Relaxed surfaces of Y3O12Ga3Sc2 (P31m)

Miller indices refer to the conventional cell with roughly a = 6.0 Å, c = 23.5 Å. A slab's termination, or an adsorbate's site, needn't be the most stable one. Unless it was free, the lattice is the bulk crystal's, which may come from another functional.

A (10-14) slab (27 Ga, 108 O, 18 Sc and 27 Y atoms), relaxed in r2SCAN with the first 64 atoms held:
180
Lattice="6.019 0 0 0 31.2827 0 0 0 28.1102" pbc="T T F"
Y 3.009 11.976 12.212
Y 0 4.249 12.296
Y 0 20.05 12.439
Y 3.009 27.8 12.376
O 0.885 12.723 12.605
O 2.125 4.984 12.678
O 1.969 9.997 12.688
O 1.036 2.263 12.775
Ga 4.98 7.403 12.786
Sc 4.019 15.265 12.823
O 1.091 18.049 12.777
O 0.886 28.535 12.761
O 2.094 20.764 12.875
Ga 4.992 23.226 12.948
O 1.979 25.811 12.864
Ga 4.047 30.956 12.867
O 3.009 7.633 12.991
O 0 15.535 13.064
O 3.009 23.424 13.125
O 0 31.182 13.069
Y 0 10.817 13.507
Y 3.009 3.091 13.592
Y 3.009 18.892 13.734
Y 0 26.642 13.671
O 0 6.098 13.949
O 3.009 13.903 13.936
O 5.09 8.797 14.031
O 3.009 29.651 14.031
O 3.946 1.067 14.113
Ga 2.024 6.266 14.058
Sc 1 14.111 14.114
O 0 21.935 14.124
Ga 0.986 29.818 14.139
O 3.894 11.291 14.207
O 3.838 16.79 14.185
Ga 2.018 22.082 14.228
O 5.071 24.621 14.195
O 5.134 3.553 14.279
O 5.103 19.405 14.396
O 3.896 27.107 14.358
Sc 3.009 9.346 14.522
Sc 0 1.611 14.599
Y 0 17.342 14.679
Sc 3.009 25.163 14.679
O 3.009 4.94 15.245
O 0 12.745 15.231
O 1.24 10.27 15.349
O 0 28.493 15.326
O 1.77 2.531 15.422
Ga 5.034 5.067 15.399
O 1.969 7.596 15.374
Sc 4.01 12.946 15.417
O 3.009 20.777 15.42
O 1.979 23.431 15.526
O 1.237 26.084 15.503
Ga 3.995 28.62 15.48
O 1.036 31.153 15.451
O 1.091 15.531 15.594
O 1.832 18.347 15.578
Ga 5.027 20.896 15.554
Y 0 8.501 16.098
Y 3.009 0.775 16.182
Y 3.009 16.576 16.325
Y 0 24.326 16.262
O 0.661 2.004 7.707
O 2.238 9.749 7.669
O 2.359 25.566 7.779
Y 3.12 7.964 8.509
Y 5.893 0.22 8.566
Y 3.211 23.815 8.594
O 3.64 16.139 8.767
O 3.937 5.909 8.922
O 5.131 8.486 8.911
O 4.147 21.704 8.921
O 3.887 0.7 8.988
Sc 0.916 18.947 9
O 5.075 29.421 9.007
Ga 1.062 2.99 9.117
Ga 1.86 10.75 9.063
O 5.193 24.309 9.073
O 2.774 18.928 9.222
Ga 1.951 26.561 9.189
O 0.065 11.134 9.432
O 2.836 3.223 9.513
O 0.185 26.8 9.598
Y 5.83 6.568 9.767
Y 2.893 14.473 9.752
Y 3.192 30.124 9.866
O 2.257 12.32 10.011
Sc 3.95 17.534 10.044
O 0.026 17.558 9.991
Y 5.91 22.498 9.957
O 0.757 4.578 10.063
O 0.765 20.396 10.219
O 2.283 28.107 10.157
O 5.987 1.773 10.335
Ga 3.957 2.003 10.341
O 1.989 7.094 10.265
O 3.029 9.572 10.28
Ga 5.044 9.772 10.255
O 2.068 22.911 10.34
O 1.009 30.607 10.348
O 0.838 14.698 10.392
O 3.067 25.33 10.398
Ga 5.079 25.606 10.42
Sc 2.988 5.061 10.51
Y 3.061 20.819 10.617
Sc 0.025 28.673 10.583
Sc 0.075 12.778 10.738
O 4.266 13.782 11.39
O 2.961 16.213 11.399
Sc 0.937 16.444 11.412
Ga 1.993 8.491 11.532
O 6.003 8.454 11.481
O 3.006 0.646 11.56
Ga 1.014 0.774 11.605
O 4.751 6.012 11.564
O 4.938 11.114 11.627
O 4.104 3.337 11.667
O 4.104 19.015 11.709
O 4.809 21.81 11.734
O 0.048 24.182 11.654
Ga 2.029 24.344 11.662
O 4.295 29.534 11.665
O 4.917 26.843 11.786
O 5.081 1.466 16.504
Ga 1.998 3.984 16.606
O 4.939 6.532 16.579
O 3.946 9.253 16.584
Sc 0.983 11.727 16.734
O 3.967 25.073 16.72
Ga 1.029 27.585 16.667
O 0.038 4.175 16.773
O 4.119 14.572 16.826
O 5.042 17.325 16.823
Ga 2.004 19.836 16.753
O 4.926 22.329 16.848
O 2.967 27.692 16.837
O 4.119 30.04 16.75
O 2.986 12.045 16.922
O 0.055 19.959 16.892
Y 0.083 30.91 17.446
Y 0.044 15.349 17.546
Y 2.968 23.184 17.521
Y 3.044 7.364 17.568
O 3.086 2.821 17.817
Ga 5.227 2.742 17.864
O 0.032 26.274 17.936
O 0.997 28.963 17.931
O 1.996 5.322 18.019
O 0.052 10.429 18.019
O 0.836 13.391 17.992
O 2.956 18.561 18.039
O 2.046 21.24 17.998
Ga 3.952 26.477 18.077
O 0.791 7.726 18.211
Sc 3.96 10.636 18.172
Ga 5.045 18.716 18.173
Sc 5.882 5.784 18.262
Sc 2.942 29.285 18.325
O 2.443 0.056 18.393
Sc 0.1 21.517 18.379
O 0.714 23.6 18.438
Y 2.907 13.648 18.518
O 2.225 15.887 18.467
O 0.243 1.445 18.759
Ga 1.151 25.298 18.938
Ga 1.797 17.566 18.989
O 2.778 9.314 19.093
O 2.901 25.121 19.051
Ga 2.017 1.68 19.214
O 5.267 4.046 19.193
O 4.247 6.523 19.241
O 0.057 17.418 19.185
O 3.907 27.871 19.249
Sc 0.93 9.239 19.308
O 5.118 20.162 19.297
O 3.839 12.099 19.484
Y 3.258 4.477 19.642
O 2.483 2.718 20.559

A (10-10) slab (18 Ga, 72 O, 12 Sc and 18 Y atoms), relaxed in r2SCAN:
120
Lattice="6.019 0 0 0 23.3212 0 0 0 24.2908" pbc="T T F"
O 4.314 22.465 7.551
O 2.092 1.358 7.78
O 1.87 4.943 7.782
O 4.153 10.646 7.784
O 1.851 16.361 7.752
O 0.109 20.034 7.78
Sc 4.218 20.457 7.755
Y 5.966 0.586 7.859
Y 0.056 6.263 7.944
O 3.898 7.053 7.934
Y 5.938 11.996 7.94
O 2.103 12.776 7.926
Y 0.057 17.685 7.924
O 3.929 18.458 7.877
O 5.95 2.905 8.005
O 0.051 8.568 8.031
O 5.949 14.303 8.035
Ga 1.803 3.143 8.117
Ga 4.204 8.851 8.162
Ga 1.798 14.574 8.157
Y 3.021 23.275 9.344
Sc 3.02 5.794 9.429
Sc 2.975 11.523 9.429
Sc 3.042 17.26 9.39
Sc 1.087 20.482 9.444
O 3.103 20.851 9.437
O 0.845 22.559 9.386
O 5.075 5.088 9.504
O 0.911 10.816 9.493
O 5.092 16.538 9.509
O 1.27 18.426 9.55
O 4.818 1.224 9.572
Ga 4.958 3.166 9.58
O 3.024 3.421 9.631
O 1.283 6.951 9.598
Ga 1.06 8.89 9.583
O 2.974 9.205 9.648
O 4.708 12.683 9.593
Ga 4.935 14.618 9.589
O 3.019 14.945 9.644
O 3.879 18.48 11.032
O 2.071 1.254 11.095
O 3.91 7.019 11.064
O 2.093 12.755 11.053
O 0.059 20.257 11.239
Sc 4.048 20.505 11.241
Y 6.007 0.405 11.308
O 5.982 2.965 11.271
Ga 2.008 3.144 11.301
O 1.952 5.012 11.349
Y 0 6.174 11.325
O 0.023 8.691 11.263
Ga 3.991 8.894 11.307
Y 6.003 11.918 11.323
O 5.97 14.412 11.268
Ga 2.003 14.633 11.304
Y 6.009 17.66 11.324
O 4.062 10.754 11.371
O 1.912 16.491 11.384
O 4.067 22.524 11.382
O 4.961 5.012 12.942
O 1.053 10.754 12.92
O 4.922 16.491 12.907
O 1.057 22.524 12.909
Y 2.998 0.405 12.982
O 2.972 2.965 13.02
Ga 5.018 3.144 12.989
Y 3.009 6.174 12.965
O 3.033 8.691 13.028
Ga 0.981 8.894 12.984
Y 2.993 11.918 12.968
O 2.961 14.412 13.023
Ga 5.012 14.633 12.986
Y 3 17.66 12.967
Sc 1.038 20.505 13.049
O 3.068 20.257 13.052
O 5.081 1.254 13.196
O 0.901 7.019 13.226
O 5.103 12.755 13.237
O 0.87 18.48 13.258
O 5.983 9.205 14.643
O 0.009 14.945 14.646
O 1.808 1.224 14.719
Ga 1.948 3.166 14.711
O 0.015 3.421 14.66
O 4.293 6.951 14.693
Ga 4.07 8.89 14.708
O 1.699 12.683 14.698
Ga 1.925 14.618 14.702
O 4.279 18.426 14.741
O 2.066 5.088 14.787
O 3.921 10.816 14.798
O 2.083 16.538 14.782
Sc 4.096 20.482 14.847
Sc 0.01 5.794 14.861
Sc 5.985 11.523 14.862
Sc 0.032 17.26 14.901
O 0.094 20.851 14.854
O 3.854 22.559 14.905
Y 0.012 23.275 14.946
Ga 1.195 8.851 16.128
Ga 4.807 14.574 16.134
Ga 4.813 3.143 16.173
O 2.941 2.905 16.286
Y 3.066 6.263 16.347
O 3.06 8.568 16.26
O 2.939 14.303 16.256
Y 2.957 0.586 16.431
O 0.888 7.053 16.357
Y 2.928 11.996 16.351
O 5.112 12.776 16.365
Y 3.066 17.685 16.367
O 0.919 18.458 16.414
O 5.102 1.358 16.511
O 4.88 4.943 16.509
O 1.143 10.646 16.507
O 4.861 16.361 16.539
O 3.119 20.034 16.511
Sc 1.209 20.457 16.536
O 1.304 22.465 16.74
